Relaxed point defects in Hf2SbB (P63/mmc)

Each is one defect in a periodic cell, named by the atoms that it adds and removes. Nearby atoms may have rearranged, and its site needn't be the most stable one. Unless it was free, the lattice is the bulk crystal's, which may come from another functional.

One interstitial O atom (B14Hf28OSb14), relaxed in r2SCAN with the lattice free:
57
Lattice="7.0607 6.1147 0 1.7652 -9.1721 0 0 0 -13.7646" pbc="T T T"
B 0 0.001 -13.714
Hf 1.771 -7.08 -12.519
Hf 3.531 -4.076 -12.533
Hf 7.012 -4.097 -12.519
Hf 1.809 -1.05 -12.519
Hf 5.282 -1.008 -12.527
Hf 3.547 2.046 -12.527
Hf 7.059 2.022 -12.527
Sb 7.065 -2.043 -10.357
Sb 1.758 1.02 -10.357
Sb 7.065 4.084 -10.357
Sb 1.768 -5.086 -10.341
Sb 5.287 -5.097 -10.341
Sb 3.537 -2.044 -10.341
Sb 5.296 1.02 -10.344
Hf 1.762 -7.137 -8.168
Hf 3.531 -4.076 -8.178
Hf 7.066 -4.077 -8.168
Hf 1.764 -1.013 -8.168
Hf 5.3 -1.019 -8.171
Hf 3.528 2.036 -8.171
Hf 7.06 2.043 -8.171
B 3.527 -6.118 -6.93
B 1.763 -3.051 -6.93
B 5.302 -3.057 -6.93
B 0 0.001 -6.91
B 3.531 0.004 -6.923
B 7.058 0 -6.923
B 5.298 3.056 -6.923
Hf 1.767 -5.079 -5.688
Hf 5.282 -5.101 -5.688
Hf 3.543 -2.047 -5.688
Hf 7.064 -2.042 -5.652
Hf 1.76 1.02 -5.652
Hf 5.296 1.02 -5.672
Hf 7.063 4.082 -5.652
Sb 1.756 -7.035 -3.524
Sb 3.531 -4.076 -3.473
Sb 6.981 -4.133 -3.524
Sb 1.855 -1.059 -3.524
Sb 5.281 -1.014 -3.48
Sb 3.542 2.05 -3.48
Sb 7.065 2.024 -3.48
O 0 0.001 -1.429
Hf 1.781 -5.103 -1.267
Hf 5.295 -5.077 -1.267
Hf 3.516 -2.047 -1.267
Hf 6.987 -1.998 -1.281
Hf 5.296 1.02 -1.274
Hf 1.837 1.065 -1.281
Hf 7.064 3.994 -1.281
B 3.538 -6.113 -0.014
B 1.763 -3.063 -0.014
B 5.291 -3.051 -0.014
B 3.535 0.004 -0.017
B 7.056 0.003 -0.017
B 5.296 3.053 -0.017
